Relaxed structures from a DFT study of Rh(Me-amd)(CO)2 adsorbed on Rh(111) precovered with 23.5 B per nm²

They can include metastable forms and reference structures, such as a clean host or a free molecule. Learned potentials proposed many of the starting structures, and made any amorphous part.

A slab (B37C6H9N2O2Rh101), relaxed in rev-vdW-DF2 with the first 50 atoms held:
157
Lattice="13.4753 0 0 -6.7377 11.67 0 0 0 25" pbc="T T F"
Rh 0 1.556 6
Rh 2.695 1.556 6
Rh 5.39 1.556 6
Rh 8.085 1.556 6
Rh 10.78 1.556 6
Rh -1.347 3.89 6
Rh 1.348 3.89 6
Rh 4.043 3.89 6
Rh 6.738 3.89 6
Rh 9.433 3.89 6
Rh -2.695 6.224 6
Rh 0 6.224 6
Rh 2.695 6.224 6
Rh 5.39 6.224 6
Rh 8.085 6.224 6
Rh -4.043 8.558 6
Rh -1.347 8.558 6
Rh 1.348 8.558 6
Rh 4.043 8.558 6
Rh 6.738 8.558 6
Rh -5.39 10.892 6
Rh -2.695 10.892 6
Rh 0 10.892 6
Rh 2.695 10.892 6
Rh 5.39 10.892 6
Rh 1.348 0.778 8.2
Rh 4.043 0.778 8.2
Rh 6.738 0.778 8.2
Rh 9.433 0.778 8.2
Rh 12.128 0.778 8.2
Rh 0 3.112 8.2
Rh 2.695 3.112 8.2
Rh 5.39 3.112 8.2
Rh 8.085 3.112 8.2
Rh 10.78 3.112 8.2
Rh -1.347 5.446 8.2
Rh 1.348 5.446 8.2
Rh 4.043 5.446 8.2
Rh 6.738 5.446 8.2
Rh 9.433 5.446 8.2
Rh -2.695 7.78 8.2
Rh 0 7.78 8.2
Rh 2.695 7.78 8.2
Rh 5.39 7.78 8.2
Rh 8.085 7.78 8.2
Rh -4.043 10.114 8.2
Rh -1.347 10.114 8.2
Rh 1.348 10.114 8.2
Rh 4.043 10.114 8.2
Rh 6.738 10.114 8.2
Rh 5.383 0.01 10.337
Rh 10.767 4.675 10.345
Rh 1.349 6.996 10.344
Rh 2.688 0.02 10.421
Rh -1.348 2.336 10.37
Rh 1.346 2.336 10.392
Rh 4.039 2.342 10.372
Rh 6.75 2.346 10.368
Rh 9.423 2.319 10.355
Rh 0.003 4.664 10.373
Rh 2.693 4.663 10.363
Rh 5.393 4.672 10.385
Rh 8.078 4.652 10.369
Rh -4.035 7.002 10.359
Rh -1.359 7.015 10.366
Rh 4.055 7.002 10.371
Rh 6.737 7.002 10.364
Rh -5.388 9.34 10.363
Rh -2.681 9.337 10.361
Rh 0.001 9.339 10.37
Rh 2.699 9.337 10.372
Rh 5.393 9.338 10.355
Rh 6.734 11.647 10.37
Rh 1.342 11.656 10.41
Rh 4.038 11.668 10.402
Rh 5.408 1.557 12.534
Rh 9.426 3.82 12.548
Rh 0.03 6.202 12.526
Rh -4.035 8.535 12.539
Rh -0.024 1.515 12.561
Rh 10.746 1.54 12.645
Rh 8.085 1.574 12.628
Rh 4.05 3.909 12.552
Rh 8.106 6.215 12.552
Rh 2.728 6.275 12.58
Rh 1.32 8.532 12.6
Rh 4.006 8.531 12.563
Rh 6.764 8.524 12.608
Rh -5.457 10.86 12.627
Rh -2.76 10.876 12.596
Rh -0.053 10.885 12.605
Rh -1.397 3.877 12.684
Rh -2.711 6.249 12.733
Rh -1.325 8.577 12.749
Rh 5.404 10.859 12.713
Rh 6.771 3.931 12.797
Rh 5.361 6.251 12.792
Rh 1.355 3.863 12.874
Rh 2.65 10.892 12.893
Rh 2.688 1.516 12.993
B -0.199 3.065 14.01
B 10.643 4.586 14.127
B 4.327 0.56 14.162
B 2.81 4.874 14.161
B 1.379 5.739 14.19
B -4.058 10.141 14.235
B 6.885 0.696 14.266
B 9.033 4.858 14.324
B -1.333 5.363 14.261
B 4.945 9.294 14.315
B 1.272 0.655 14.408
B 11.839 0.701 14.364
B -1.359 7.15 14.386
B 7.601 7.403 14.38
B 5.809 7.936 14.421
B 0.191 8.06 14.417
B 3.193 9.353 14.368
B 8.543 0.598 14.494
B 10.145 0.652 14.513
B 4.137 2.289 14.46
B 5.604 3.221 14.465
B 5.72 4.896 14.503
B -2.724 8.038 14.46
B -4.461 8.307 14.549
B 4.248 10.805 14.463
B 7.586 5.522 14.552
B 1.576 9.192 14.595
B 0.752 10.796 14.556
B 2.623 3.143 14.743
B -0.233 1.513 14.759
B 5.61 1.579 14.787
B 1.183 2.378 14.802
B 4.108 4.018 14.758
B -0.014 6.32 14.798
B 6.253 6.437 14.869
Rh -1.674 10.251 14.943
C -4.988 11.059 15.078
B -3.471 9.165 15.564
B 0.234 9.463 15.587
O -5.339 10.627 16.294
C -4.397 9.513 16.793
H 3.513 0.392 16.857
N -1.556 10.797 16.967
H 1.736 7.958 17.087
N 0.28 9.445 17.068
C 4.298 0.12 17.57
C -0.597 10.265 17.698
H 4.853 1.042 17.82
C 1.315 8.697 17.78
O -4.586 9.137 17.906
H 2.138 9.35 18.114
H -2.925 11.409 18.483
H 0.898 8.161 18.644
C -0.465 10.572 19.159
H -0.405 11.659 19.31
H 0.425 10.115 19.6
H -1.352 10.217 19.706

A slab (B37C6H9N2O2Rh101), relaxed in rev-vdW-DF2 with the first 50 atoms held:
157
Lattice="13.4753 0 0 -6.7377 11.67 0 0 0 25" pbc="T T F"
Rh 0 1.556 6
Rh 2.695 1.556 6
Rh 5.39 1.556 6
Rh 8.085 1.556 6
Rh 10.78 1.556 6
Rh -1.347 3.89 6
Rh 1.348 3.89 6
Rh 4.043 3.89 6
Rh 6.738 3.89 6
Rh 9.433 3.89 6
Rh -2.695 6.224 6
Rh 0 6.224 6
Rh 2.695 6.224 6
Rh 5.39 6.224 6
Rh 8.085 6.224 6
Rh -4.043 8.558 6
Rh -1.347 8.558 6
Rh 1.348 8.558 6
Rh 4.043 8.558 6
Rh 6.738 8.558 6
Rh -5.39 10.892 6
Rh -2.695 10.892 6
Rh 0 10.892 6
Rh 2.695 10.892 6
Rh 5.39 10.892 6
Rh 1.348 0.778 8.2
Rh 4.043 0.778 8.2
Rh 6.738 0.778 8.2
Rh 9.433 0.778 8.2
Rh 12.128 0.778 8.2
Rh 0 3.112 8.2
Rh 2.695 3.112 8.2
Rh 5.39 3.112 8.2
Rh 8.085 3.112 8.2
Rh 10.78 3.112 8.2
Rh -1.347 5.446 8.2
Rh 1.348 5.446 8.2
Rh 4.043 5.446 8.2
Rh 6.738 5.446 8.2
Rh 9.433 5.446 8.2
Rh -2.695 7.78 8.2
Rh 0 7.78 8.2
Rh 2.695 7.78 8.2
Rh 5.39 7.78 8.2
Rh 8.085 7.78 8.2
Rh -4.043 10.114 8.2
Rh -1.347 10.114 8.2
Rh 1.348 10.114 8.2
Rh 4.043 10.114 8.2
Rh 6.738 10.114 8.2
Rh 2.668 4.673 10.344
Rh 5.381 4.668 10.34
Rh 4.037 7.003 10.343
Rh 6.724 7.001 10.343
Rh -5.376 9.342 10.342
Rh -0.001 9.345 10.336
Rh 5.388 9.331 10.333
Rh 2.691 9.355 10.345
Rh 6.73 11.635 10.338
Rh 2.693 0.006 10.396
Rh 5.382 0.005 10.388
Rh 8.097 0.011 10.395
Rh 10.775 0.017 10.4
Rh 1.334 2.333 10.365
Rh 4.022 2.334 10.352
Rh 6.75 2.337 10.389
Rh 9.41 2.332 10.429
Rh 12.115 2.351 10.376
Rh -0.007 4.668 10.387
Rh 8.088 4.669 10.377
Rh 10.768 4.667 10.394
Rh -1.355 7.004 10.389
Rh 1.344 7.012 10.35
Rh 9.442 6.983 10.382
Rh -2.666 9.348 10.409
Rh -0.039 1.486 12.48
Rh 4.042 3.931 12.505
Rh -4.044 8.54 12.524
Rh 3.986 8.543 12.527
Rh 5.389 1.624 12.62
Rh 6.701 3.949 12.618
Rh 0.047 6.184 12.572
Rh 8.067 6.232 12.58
Rh 2.723 6.263 12.591
Rh 6.729 8.543 12.579
Rh 1.394 8.563 12.559
Rh 5.38 10.825 12.649
Rh -0.006 10.977 12.572
Rh 10.76 1.555 12.721
Rh 9.43 3.87 12.676
Rh 5.345 6.28 12.667
Rh -5.462 10.853 12.675
Rh 2.678 1.543 12.772
Rh 8.05 1.674 12.779
Rh -1.408 3.83 12.829
Rh -1.349 8.552 12.787
Rh 1.348 3.838 12.877
Rh -2.724 6.251 12.933
Rh -2.717 10.853 12.935
Rh 2.665 10.989 12.858
B -0.136 2.87 14.008
B 0.056 9.472 13.963
B 2.906 4.798 14.142
B 9.169 5.317 14.135
B -1.2 5.377 14.098
B -5.266 9.132 14.148
B 5.57 4.866 14.247
B 1.454 5.628 14.229
B 11.989 0.563 14.278
B 4.169 2.114 14.311
B 5.566 7.872 14.289
B 2.914 9.4 14.251
B 6.717 0.444 14.394
B 1.58 0.526 14.367
B 5.062 0.493 14.404
B 5.798 3.135 14.408
B 0.274 7.823 14.443
B 4.657 9.194 14.419
B 4.226 10.771 14.422
B 3.381 0.47 14.489
B 10.236 0.623 14.535
B 10.681 4.37 14.473
B 7.325 7.717 14.528
B -2.552 8.041 14.545
B -3.519 9.292 14.469
B -4.389 10.688 14.5
B 1.18 10.668 14.456
B -1.327 7.034 14.629
B -0.013 1.24 14.68
B 1.294 2.263 14.743
B 2.675 3.12 14.674
B 4.203 3.813 14.725
B 7.921 6.137 14.741
B 6.256 6.386 14.676
C 7.595 1.787 14.846
B 1.404 8.991 14.827
B 0.079 6.215 14.857
B 8.209 0.394 15.333
O 6.702 2.684 15.393
N 10.779 4.153 15.928
Rh 9.414 1.781 15.988
H -0.669 3.593 16.14
C -1.462 4.068 16.728
C 9.692 4.549 16.785
H -3.173 6.611 16.785
H -1.113 5.065 17.044
N 8.861 3.615 17.057
C 10.657 1.066 17.211
C 9.715 5.914 17.398
H 7.042 4.602 17.467
H 8.698 6.313 17.51
H -1.649 3.45 17.619
O 11.312 0.462 17.947
C 7.717 3.86 17.926
H 7.164 2.926 18.059
H -3.309 5.865 18.405
H 8.043 4.237 18.909

A slab (B37C6H9N2O2Rh101), relaxed in rev-vdW-DF2 with the first 50 atoms held:
157
Lattice="13.4753 0 0 -6.7377 11.67 0 0 0 25" pbc="T T F"
Rh 0 1.556 6
Rh 2.695 1.556 6
Rh 5.39 1.556 6
Rh 8.085 1.556 6
Rh 10.78 1.556 6
Rh -1.347 3.89 6
Rh 1.348 3.89 6
Rh 4.043 3.89 6
Rh 6.738 3.89 6
Rh 9.433 3.89 6
Rh -2.695 6.224 6
Rh 0 6.224 6
Rh 2.695 6.224 6
Rh 5.39 6.224 6
Rh 8.085 6.224 6
Rh -4.043 8.558 6
Rh -1.347 8.558 6
Rh 1.348 8.558 6
Rh 4.043 8.558 6
Rh 6.738 8.558 6
Rh -5.39 10.892 6
Rh -2.695 10.892 6
Rh 0 10.892 6
Rh 2.695 10.892 6
Rh 5.39 10.892 6
Rh 1.348 0.778 8.2
Rh 4.043 0.778 8.2
Rh 6.738 0.778 8.2
Rh 9.433 0.778 8.2
Rh 12.128 0.778 8.2
Rh 0 3.112 8.2
Rh 2.695 3.112 8.2
Rh 5.39 3.112 8.2
Rh 8.085 3.112 8.2
Rh 10.78 3.112 8.2
Rh -1.347 5.446 8.2
Rh 1.348 5.446 8.2
Rh 4.043 5.446 8.2
Rh 6.738 5.446 8.2
Rh 9.433 5.446 8.2
Rh -2.695 7.78 8.2
Rh 0 7.78 8.2
Rh 2.695 7.78 8.2
Rh 5.39 7.78 8.2
Rh 8.085 7.78 8.2
Rh -4.043 10.114 8.2
Rh -1.347 10.114 8.2
Rh 1.348 10.114 8.2
Rh 4.043 10.114 8.2
Rh 6.738 10.114 8.2
Rh 6.764 2.346 10.319
Rh -5.373 9.338 10.323
Rh -0.001 9.339 10.338
Rh 5.384 9.332 10.341
Rh -1.362 11.666 10.34
Rh 2.695 0.007 10.43
Rh 8.086 0.002 10.367
Rh 10.778 0.006 10.395
Rh -1.341 2.337 10.369
Rh 1.345 2.338 10.385
Rh 9.436 2.345 10.368
Rh 4.021 2.353 10.358
Rh -0.002 4.669 10.386
Rh 2.69 4.662 10.384
Rh 5.384 4.67 10.395
Rh 8.074 4.673 10.376
Rh 10.773 4.675 10.368
Rh -4.04 6.996 10.381
Rh -1.361 7.01 10.373
Rh 1.337 7.006 10.373
Rh 4.042 6.989 10.377
Rh 6.729 6.999 10.352
Rh -2.675 9.344 10.408
Rh 2.697 9.34 10.362
Rh 6.729 11.643 10.35
Rh 5.39 1.588 12.422
Rh -0.001 1.484 12.523
Rh 6.738 8.533 12.533
Rh 8.091 1.623 12.594
Rh 10.766 1.585 12.636
Rh 9.401 3.865 12.606
Rh 0.028 6.192 12.571
Rh 8.056 6.199 12.586
Rh 2.712 6.256 12.623
Rh -4.03 8.525 12.571
Rh 3.997 8.521 12.564
Rh 1.378 8.572 12.604
Rh -5.453 10.83 12.618
Rh -0.061 10.992 12.563
Rh -1.364 3.865 12.736
Rh 4.06 3.945 12.667
Rh 6.717 3.865 12.664
Rh -1.337 8.569 12.744
Rh 5.384 10.843 12.711
Rh 5.369 6.235 12.82
Rh -2.722 6.26 12.794
Rh 2.67 10.961 12.819
Rh 1.36 3.852 12.885
Rh -2.754 10.852 12.919
Rh 2.709 1.526 12.96
B -0.182 2.928 14.014
B -0.008 9.536 14.002
B 4.403 0.748 14.081
B 10.649 4.53 14.131
B 6.971 0.737 14.23
B 2.794 4.852 14.23
B 1.331 5.668 14.213
B 5.626 7.933 14.227
B -5.263 9.193 14.151
B 11.876 0.648 14.323
B 4.212 2.435 14.349
B 6.444 5.036 14.311
B -1.356 5.333 14.297
B 9.167 5.267 14.281
B 2.925 9.392 14.272
B 1.384 0.515 14.447
B 4.704 9.26 14.391
B 1.073 10.797 14.372
B 4.173 10.801 14.449
B 8.625 0.673 14.466
B 10.216 0.707 14.523
B -1.429 7.109 14.505
B 7.418 7.758 14.46
B 0.227 7.874 14.453
B -2.618 8.187 14.474
B -3.535 9.488 14.514
B -4.506 10.805 14.527
B 5.725 1.734 14.644
B -0.153 1.329 14.734
B 2.59 3.048 14.704
B 5.634 3.477 14.681
B 7.845 6.103 14.718
B 1.209 2.237 14.768
B 1.371 9.1 14.83
B -0.053 6.257 14.862
B 3.937 3.956 15.1
B 6.246 6.602 15.116
H 3.926 7.443 16.54
N 5.779 6.444 16.593
Rh 5.206 4.326 16.812
H 5.289 8.483 17.019
C 4.857 7.477 17.122
H 7.61 8.296 17.159
C 5.129 2.518 17.253
C 6.979 6.257 17.388
H 8.955 4.037 17.488
H 8.908 7.168 17.584
O 5.083 1.463 17.711
N 7.131 5.014 17.662
C 7.851 7.411 17.761
C 3.745 4.701 17.996
H 4.638 7.266 18.178
C 8.311 4.452 18.282
O 2.733 4.774 18.54
H 7.726 7.662 18.827
H 8.014 3.628 18.942
H 8.887 5.192 18.858

A slab (B37Rh100), relaxed in rev-vdW-DF2 with the first 50 atoms held:
137
Lattice="13.4753 0 0 -6.7377 11.67 0 0 0 25" pbc="T T F"
Rh 0 1.556 6
Rh 2.695 1.556 6
Rh 5.39 1.556 6
Rh 8.085 1.556 6
Rh 10.78 1.556 6
Rh -1.347 3.89 6
Rh 1.348 3.89 6
Rh 4.043 3.89 6
Rh 6.738 3.89 6
Rh 9.433 3.89 6
Rh -2.695 6.224 6
Rh 0 6.224 6
Rh 2.695 6.224 6
Rh 5.39 6.224 6
Rh 8.085 6.224 6
Rh -4.043 8.558 6
Rh -1.347 8.558 6
Rh 1.348 8.558 6
Rh 4.043 8.558 6
Rh 6.738 8.558 6
Rh -5.39 10.892 6
Rh -2.695 10.892 6
Rh 0 10.892 6
Rh 2.695 10.892 6
Rh 5.39 10.892 6
Rh 1.348 0.778 8.2
Rh 4.043 0.778 8.2
Rh 6.738 0.778 8.2
Rh 9.433 0.778 8.2
Rh 12.128 0.778 8.2
Rh 0 3.112 8.2
Rh 2.695 3.112 8.2
Rh 5.39 3.112 8.2
Rh 8.085 3.112 8.2
Rh 10.78 3.112 8.2
Rh -1.347 5.446 8.2
Rh 1.348 5.446 8.2
Rh 4.043 5.446 8.2
Rh 6.738 5.446 8.2
Rh 9.433 5.446 8.2
Rh -2.695 7.78 8.2
Rh 0 7.78 8.2
Rh 2.695 7.78 8.2
Rh 5.39 7.78 8.2
Rh 8.085 7.78 8.2
Rh -4.043 10.114 8.2
Rh -1.347 10.114 8.2
Rh 1.348 10.114 8.2
Rh 4.043 10.114 8.2
Rh 6.738 10.114 8.2
Rh 4.021 2.333 10.348
Rh 2.679 4.67 10.348
Rh -5.38 9.344 10.347
Rh 0.001 9.334 10.325
Rh 2.693 0.003 10.41
Rh 5.379 0.003 10.366
Rh 8.087 0.001 10.375
Rh 10.777 0.006 10.401
Rh 1.344 2.332 10.368
Rh 6.742 2.339 10.363
Rh 9.417 2.332 10.394
Rh 12.122 2.336 10.358
Rh -0.004 4.663 10.386
Rh 5.385 4.671 10.352
Rh 8.085 4.677 10.376
Rh 10.769 4.669 10.367
Rh -4.034 6.993 10.385
Rh -1.358 7.003 10.377
Rh 1.336 6.998 10.369
Rh 4.043 6.998 10.357
Rh 6.732 7.002 10.364
Rh -2.669 9.349 10.405
Rh 2.694 9.341 10.353
Rh 5.39 9.334 10.353
Rh 6.732 11.632 10.354
Rh -0.024 1.498 12.488
Rh 4.054 3.918 12.539
Rh -4.036 8.555 12.539
Rh -0.027 10.947 12.547
Rh 5.39 1.57 12.587
Rh 6.768 3.941 12.625
Rh 9.406 3.862 12.608
Rh 0.04 6.181 12.582
Rh 2.736 6.245 12.607
Rh 8.079 6.238 12.62
Rh 1.397 8.542 12.571
Rh 4.001 8.533 12.555
Rh 6.734 8.543 12.602
Rh 8.06 1.619 12.68
Rh 10.761 1.588 12.669
Rh -1.347 3.851 12.725
Rh 5.364 6.255 12.717
Rh -1.339 8.549 12.715
Rh -5.457 10.862 12.709
Rh 5.38 10.853 12.72
Rh 2.686 1.533 12.812
Rh 1.367 3.846 12.842
Rh -2.716 6.254 12.828
Rh 2.682 10.964 12.81
Rh -2.697 10.862 12.956
B -0.13 2.924 13.994
B 5.518 3.168 14.034
B 0.037 9.424 13.957
B 10.673 4.492 14.129
B 2.858 4.792 14.169
B 1.408 5.637 14.213
B -5.265 9.147 14.163
B 6.841 0.495 14.327
B 11.857 0.647 14.346
B 9.191 5.244 14.267
B -1.327 5.26 14.331
B 5.57 7.879 14.312
B 2.91 9.407 14.261
B 1.563 0.548 14.377
B 4.161 2.125 14.405
B 5.68 4.833 14.388
B -2.563 8.055 14.448
B 4.669 9.223 14.431
B 1.167 10.641 14.365
B 3.462 0.473 14.516
B 5.18 0.575 14.465
B 8.506 0.616 14.536
B 10.136 0.683 14.503
B -1.322 7.047 14.497
B 7.346 7.711 14.544
B 0.321 7.755 14.51
B -3.531 9.307 14.501
B -4.363 10.729 14.537
B 4.177 10.792 14.455
B -0.092 1.282 14.672
B 2.651 3.085 14.699
B 6.265 6.391 14.714
B 1.243 2.265 14.796
B 4.17 3.847 14.792
B 7.946 6.128 14.775
B 1.393 8.986 14.843
B 0 6.142 14.884
